Relaxed point defects in TcMo2Si3Ge3 (Cmme)

Each is one defect in a periodic cell, named by the atoms that it adds and removes. Nearby atoms may have rearranged, and its site needn't be the most stable one. Unless it was free, the lattice is the bulk crystal's, which may come from another functional.

One interstitial H atom (Ge12HMo8Si12Tc4), relaxed in r2SCAN with the lattice free:
37
Lattice="-7.2808 2.4426 0.0001 14.5487 -0.0384 7.6672 29.0974 -0.0767 -0.0004" pbc="T T T"
Si 8.479 2.367 0.003
Si 10.89 2.376 0.023
Si 13.301 2.384 0.003
Tc -0.018 1.193 1.736
Tc 14.53 1.154 1.798
Mo 24.213 1.131 1.859
Mo 4.848 1.178 1.86
Mo 9.679 1.155 1.886
Mo 19.382 1.154 1.886
Ge 16.944 1.147 3.021
Ge 21.801 1.096 2.999
Ge 26.62 1.13 3.024
Ge 2.442 1.179 3.025
Ge 7.26 1.213 2.999
Ge 12.117 1.162 3.022
H 29.084 1.12 3.445
Ge 24.207 1.123 4.587
Ge 33.951 1.109 4.587
Ge 9.661 1.156 4.626
Ge 14.53 1.154 4.604
Ge 19.4 1.153 4.625
Ge 29.079 1.116 5.123
Tc 21.835 1.08 5.828
Mo 31.556 1.077 5.786
Mo 12.115 1.152 5.759
Mo 16.946 1.157 5.759
Mo 26.602 1.155 5.786
Tc 36.323 1.151 5.828
Si 20.583 2.348 7.633
Si 30.294 2.327 7.633
Si 35.125 2.316 7.645
Si 8.466 2.382 7.633
Si 10.89 2.376 7.636
Si 13.314 2.368 7.633
Si 15.752 2.359 7.646
Si 32.717 2.318 7.66
Si 18.161 2.357 7.66
